Relaxed surfaces of CsInHf7O16 (P1)

Miller indices refer to the conventional cell with roughly a = 7.8 Å, b = 6.5 Å, c = 7.9 Å, alpha = 78.2°, beta = 87.3°, gamma = 78.1°. A slab's termination, or an adsorbate's site, needn't be the most stable one. Unless it was free, the lattice is the bulk crystal's, which may come from another functional.

A (001) slab (2 Cs, 14 Hf, 2 In and 32 O atoms), relaxed in r2SCAN with the first 21 atoms held:
50
Lattice="6.4387 0 0 1.6106 7.6454 0 0 0 31.395" pbc="T T F"
O 1.623 2.214 12.572
O 4.819 2.225 12.609
O 1.627 7.187 12.599
O 4.818 7.208 12.574
O 3.306 4.809 13.191
O 6.36 4.773 13.17
In 1.618 3.768 14.03
Hf 4.828 3.657 14.1
O 3.26 2.804 15.138
O 6.408 2.83 15.13
Cs 1.597 0.028 15.469
O 4.815 4.809 15.926
O 1.641 4.841 15.98
Hf 3.218 3.883 16.909
Hf 6.455 3.953 16.883
O 1.599 2.848 17.791
O 4.855 2.893 17.809
O 3.209 0.435 18.368
O 6.463 0.433 18.391
O 3.221 5.379 18.387
O 6.454 5.405 18.369
O 6.446 4.529 8.136
O 3.217 4.563 8.155
Hf 1.611 4.028 9.161
Hf 4.833 4.035 9.153
O 3.228 2.815 10.019
O 6.434 2.819 10.04
O 1.602 5.354 10.643
O 4.843 5.382 10.609
O 1.604 0.389 10.653
O 4.839 0.392 10.677
Hf 3.215 1.431 11.472
Hf 6.448 1.436 11.486
Hf 3.226 6.22 11.706
Hf 6.439 6.239 11.763
Hf 4.822 1.414 19.203
Hf 1.632 1.425 19.268
Hf 4.842 6.189 19.446
Hf 1.614 6.22 19.484
O 3.241 2.239 20.307
O 6.432 2.245 20.341
O 3.246 7.245 20.342
O 6.43 7.265 20.316
O 1.537 4.903 20.99
O 4.916 4.931 21.002
Hf 6.448 3.562 21.828
In 3.227 3.768 21.801
O 1.58 3 22.854
O 4.874 3.045 22.878
Cs 3.281 0.428 23.005

A (001) slab (4 Cs, 28 Hf, 4 In and 64 O atoms), relaxed in r2SCAN with the first 42 atoms held:
100
Lattice="7.8132 0 0 -2.6545 12.6008 0 0 0 31.852" pbc="T T F"
O 7.096 1.501 13.031
O 1.551 3.597 13.029
O 5.769 7.801 13.031
O 0.224 9.898 13.029
O 2.221 0.472 13.066
O 6.418 4.619 13.056
O 0.894 6.772 13.066
O 5.091 10.919 13.056
O 4.438 2.486 13.648
O 3.704 5.791 13.627
O 3.11 8.786 13.648
O 2.377 12.091 13.627
In 3.071 3.923 14.487
In 1.743 10.223 14.487
Hf 3.624 0.759 14.557
Hf 2.296 7.059 14.557
O 2.466 2.117 15.595
O 1.813 5.343 15.587
O 1.139 8.418 15.595
O 0.486 11.643 15.587
Cs -0.593 3.172 15.926
Cs -1.92 9.473 15.926
O 4.748 1.009 16.383
O 4.125 4.122 16.437
O 3.421 7.31 16.383
O 2.798 10.422 16.437
Hf 2.922 5.528 17.34
Hf 1.595 11.829 17.34
Hf 3.513 2.381 17.366
Hf 2.186 8.681 17.366
O 2.167 3.752 18.248
O 0.84 10.052 18.248
O 2.882 0.575 18.266
O 1.554 6.875 18.266
O 0.137 1.679 18.825
O 4.978 2.686 18.844
O -0.521 4.795 18.848
O 4.342 5.829 18.826
O -1.19 7.979 18.825
O 3.65 8.987 18.844
O -1.848 11.096 18.848
O 3.015 12.129 18.826
Cs 6.593 4.717 8.458
O 3.531 5.621 8.649
O 2.825 8.8 8.605
O 2.138 11.964 8.59
O 4.222 2.582 8.674
Hf 3.988 0.826 9.645
Hf 1.987 10.285 9.641
Hf 3.241 3.961 9.735
Hf 2.663 7.137 9.655
O 2.423 2.124 10.448
O 1.709 5.313 10.438
O 1.142 8.441 10.476
O 0.491 11.619 10.506
O 0.426 0.074 11.14
O 5.311 1.105 11.068
O -0.255 3.255 11.091
O 4.615 4.27 11.105
O -0.908 6.359 11.109
O 3.987 7.393 11.073
O -1.563 9.537 11.115
O 3.292 10.562 11.092
Hf 1.091 1.855 11.975
Hf 0.442 5.021 12.033
Hf -0.222 8.189 11.96
Hf -0.877 11.316 11.976
Hf 5.787 2.84 12.224
Hf 4.461 9.16 12.21
Hf 5.142 6.026 12.283
Hf 3.809 12.301 12.256
Hf 1.413 0.314 19.724
Hf 0.082 6.586 19.7
Hf 0.756 3.413 19.782
Hf -0.558 9.732 19.777
Hf 4.782 7.566 19.942
Hf 6.079 1.267 19.993
Hf 5.438 4.415 19.992
Hf 4.138 10.742 19.969
O 0.596 8.318 20.746
O 1.919 2.028 20.761
O 6.785 3.055 20.791
O 1.23 5.195 20.812
O 6.15 6.233 20.784
O 5.482 9.346 20.805
O -0.094 11.495 20.813
O 4.814 12.525 20.762
O 4.761 0.928 21.385
O 4.094 4.216 21.398
O 2.83 10.519 21.438
O 3.559 7.242 21.459
Hf 2.536 5.461 22.315
In 2.068 8.649 22.278
Hf 1.207 11.75 22.331
In 3.266 2.314 22.416
O 1.692 6.905 23.339
O 0.956 10.068 23.305
O 3.117 0.539 23.425
O 2.408 3.887 23.408
Cs -1.117 7.927 23.7

A (100) slab (4 Cs, 28 Hf, 4 In and 64 O atoms), relaxed in r2SCAN with the first 42 atoms held:
100
Lattice="7.9029 0 0 2.6317 12.6055 0 0 0 31.6705" pbc="T T F"
O 2.631 1.177 12.948
O 3.947 7.48 12.948
O 7.432 0.068 12.999
O 8.152 3.252 12.967
O 3.235 4.17 12.984
O 8.748 6.37 12.999
O 9.468 9.555 12.967
O 4.551 10.473 12.984
O 5.422 2.148 13.55
O 6.065 5.316 13.523
O 6.738 8.451 13.55
O 7.381 11.619 13.523
Hf 4.015 0.809 14.372
Hf 4.715 3.942 14.354
Hf 5.331 7.112 14.372
Hf 6.031 10.245 14.354
O 3.516 2.567 15.386
O 4.144 5.696 15.366
O 4.832 8.87 15.386
O 5.46 11.998 15.366
Cs 1.009 4.735 15.835
Cs 2.324 11.038 15.835
O 5.054 0.57 16.223
O 5.742 3.75 16.225
O 6.37 6.873 16.223
O 7.057 10.053 16.225
Hf 4.546 2.343 17.217
Hf 5.144 5.497 17.225
Hf 5.861 8.646 17.217
Hf 6.46 11.8 17.225
O 3.137 0.999 18.049
O 3.827 4.12 18.038
O 4.453 7.302 18.049
O 5.143 10.423 18.038
O 0.977 3.043 18.613
O 6.622 5.212 18.641
O 1.657 6.263 18.639
O 2.293 9.346 18.613
O 7.938 11.514 18.641
O 2.973 12.565 18.639
O 5.939 2.028 18.686
O 7.255 8.33 18.686
Cs 9.043 6.354 8.372
O 5.173 2.227 8.486
O 7.268 11.625 8.526
O 6.029 5.364 8.596
O 6.574 8.444 8.555
Hf 4.385 0.716 9.532
Hf 5.052 3.882 9.555
Hf 5.636 7.042 9.62
Hf 6.367 10.195 9.551
O 4.096 5.698 10.238
O 4.778 8.882 10.347
O 5.542 11.995 10.339
O 3.508 2.568 10.377
O 5.702 0.482 10.991
O 0.718 1.543 11.013
O 6.32 3.597 11.034
O 1.34 4.614 10.957
O 7.005 6.777 11.013
O 2.018 7.826 10.988
O 7.644 9.883 11.023
O 2.663 10.904 10.989
Hf 2.101 2.839 11.778
Hf 3.397 9.17 11.793
In 4.122 12.291 11.84
In 2.8 5.981 11.89
Hf 6.924 1.829 12.136
Hf 7.56 4.99 12.088
Hf 8.87 11.319 12.053
Hf 8.238 8.148 12.159
Hf 1.622 1.317 19.434
Hf 2.939 7.6 19.421
In 3.675 10.748 19.536
In 2.366 4.42 19.567
Hf 8.434 9.762 19.713
Hf 6.468 0.296 19.792
Hf 7.111 3.452 19.772
Hf 7.795 6.569 19.78
O 7.776 1.672 20.6
O 2.847 2.601 20.634
O 8.391 4.813 20.625
O 3.548 5.919 20.612
O 9.112 7.99 20.618
O 4.16 8.921 20.618
O 4.868 12.212 20.605
O 9.713 11.098 20.65
O 5.068 0.575 21.221
O 5.681 3.747 21.182
O 6.421 6.868 21.244
O 7.103 10.038 21.251
Hf 4.835 5.569 22.04
Hf 5.561 8.691 21.962
Hf 6.153 11.882 22.03
Hf 4.177 2.407 22.054
O 5.24 10.371 23.006
O 3.396 0.914 23.117
O 3.991 4.11 23.065
O 4.639 7.302 23.055
Cs 2.237 9.417 23.283

A (101) slab (4 Cs, 28 Hf, 4 In and 64 O atoms), relaxed in r2SCAN with the first 42 atoms held:
100
Lattice="10.8445 0 0 0.0054 12.8773 0 0 0 27.2877" pbc="T T F"
O 5.84 0.014 11.829
Hf 3.811 3.221 11.838
O 5.843 6.452 11.829
Hf 3.814 9.66 11.838
O 5.86 3.196 11.873
O 8.546 3.236 11.92
Hf 7.197 4.832 11.949
Hf 3.777 6.431 11.885
O 5.863 9.635 11.873
O 8.548 9.674 11.92
Hf 7.199 11.271 11.949
Hf 3.78 12.87 11.885
Hf 7.263 1.596 11.981
O 8.531 6.41 11.981
Hf 7.266 8.034 11.981
O 8.534 12.848 11.981
O 3.614 1.618 13.207
O 3.634 4.814 13.172
O 3.617 8.056 13.207
O 3.637 11.252 13.172
Cs 0.036 4.841 13.644
Cs 0.039 11.28 13.644
O 7.22 1.597 14.058
O 7.19 4.83 14.052
O 7.223 8.036 14.058
O 7.193 11.268 14.052
Hf 3.554 1.609 15.273
In 3.683 4.819 15.303
Hf 3.557 8.048 15.273
In 3.685 11.258 15.303
O 2.239 0.03 15.405
Hf 7.016 -0.001 15.419
O 4.999 0.077 15.418
O 2.217 3.178 15.392
Hf 7.037 3.209 15.375
Hf 7.019 6.438 15.419
O 2.242 6.468 15.405
O 5.001 6.516 15.418
O 2.219 9.617 15.392
Hf 7.04 9.647 15.375
O 5.011 3.131 15.458
O 5.013 9.569 15.458
Cs 5.198 6.492 8.285
O 1.904 0.003 8.611
O 2.015 3.225 8.615
O 2.119 6.446 8.641
O 2.019 9.633 8.618
Hf 1.887 11.265 9.74
Hf 1.862 1.608 9.757
O 10.562 1.697 9.828
Hf 1.853 4.812 9.767
O 10.556 4.766 9.811
Hf 1.831 8.062 9.79
O 10.544 8.11 9.765
O 7.898 1.652 9.945
O 7.847 4.792 9.906
O 7.862 8.079 9.927
O 7.886 11.215 9.924
O 10.576 11.18 9.874
In 9.342 -0.001 10.002
Hf 9.199 3.213 10.042
In 9.325 6.437 10
Hf 9.201 9.668 10.043
O 3.812 1.605 10.55
O 3.872 4.852 10.51
O 3.849 8.022 10.523
O 3.842 11.264 10.537
O 1.837 3.266 11.29
O 1.814 6.419 11.308
O 1.839 9.644 11.292
O 1.823 12.853 11.289
O 9.026 9.663 15.943
O 9.016 3.226 15.96
O 9.011 6.451 15.963
O 9.013 12.832 15.964
O 7.045 1.601 16.73
O 7.01 4.828 16.722
O 7.016 8.062 16.758
O 6.981 11.24 16.75
Hf 1.586 3.222 17.241
Hf 1.602 9.662 17.241
O 0.282 4.844 17.252
Hf 1.618 6.414 17.259
O 0.302 11.258 17.319
Hf 1.634 12.873 17.263
O 0.323 1.581 17.43
O 2.911 1.609 17.397
O 2.946 8.061 17.411
Hf 8.988 1.606 17.48
Hf 8.959 4.82 17.479
Hf 9.017 8.03 17.45
O 0.338 8.053 17.493
Hf 8.988 11.273 17.455
O 2.838 4.82 17.574
O 2.885 11.238 17.591
O 8.986 3.214 18.633
O 8.928 6.446 18.629
O 8.753 9.649 18.612
O 8.928 12.859 18.631
Cs 5.672 9.624 18.974

A (102) slab (3 Cs, 21 Hf, 3 In and 48 O atoms), relaxed in r2SCAN with the first 29 atoms held:
75
Lattice="6.4387 0 0 1.6061 17.0957 0 0 0 27.1026" pbc="T T F"
O 4.839 6.977 11.65
O 1.606 6.945 11.654
O 1.623 3.294 11.955
O 4.819 3.288 11.993
O 1.636 14.372 12.723
O 4.81 14.368 12.661
O 3.205 9.363 12.859
O 6.458 9.351 12.879
Hf 3.227 7.223 12.956
Hf 6.437 7.218 13.005
Hf 3.214 13.098 13.118
Hf 6.45 13.172 13.127
O 1.594 11.776 13.436
Cs 1.597 0.034 13.55
O 4.851 11.808 13.472
O 6.36 5.305 13.647
O 3.306 5.328 13.682
Hf 4.828 3.889 13.971
In 1.618 4.02 13.959
Hf 1.617 9.836 14.149
Hf 4.826 9.855 14.093
O 1.627 7.717 14.229
O 4.818 7.746 14.217
O 3.26 2.659 14.51
O 6.408 2.686 14.515
O 3.216 13.763 15.114
O 6.449 13.794 15.109
O 3.234 10.112 15.414
O 6.43 10.105 15.453
O 6.434 0.107 8.145
O 3.226 0.187 8.114
O 6.472 7.351 9.135
Hf 1.615 0.443 9.213
Hf 4.825 0.431 9.235
O 3.19 7.367 9.164
O 4.838 2.534 9.383
O 1.604 2.556 9.362
Hf 4.832 6.354 9.745
Hf 1.61 6.261 9.76
O 3.249 4.931 9.958
O 6.413 4.93 9.981
O 3.3 15.54 10.02
O 6.349 15.521 9.991
Cs 1.577 10.166 10.129
Hf 3.216 2.902 10.619
Hf 6.446 2.895 10.631
In 1.606 14.495 10.598
O 3.201 0.883 10.717
O 6.461 0.869 10.723
Hf 4.823 14.352 10.668
O 3.258 13.014 10.97
O 6.404 13.036 10.981
O 4.816 4.058 16.148
O 1.643 4.06 16.312
O 1.626 16.206 16.337
O 4.818 16.211 16.329
Hf 3.216 2.689 16.464
Hf 6.456 2.764 16.473
Hf 1.607 14.133 16.497
Hf 4.839 14.134 16.494
O 1.594 1.542 16.907
O 4.857 1.633 17.051
O 1.528 12.202 17.161
O 4.916 12.205 17.154
Cs 3.231 7.292 17.315
Hf 6.438 10.672 17.403
In 3.223 10.896 17.476
O 3.226 14.554 17.725
O 6.439 14.593 17.721
Hf 3.219 16.637 17.804
Hf 6.446 16.668 17.79
O 1.584 9.678 18.006
O 4.86 9.691 18.037
O 1.613 17.036 18.883
O 4.832 17.08 18.861
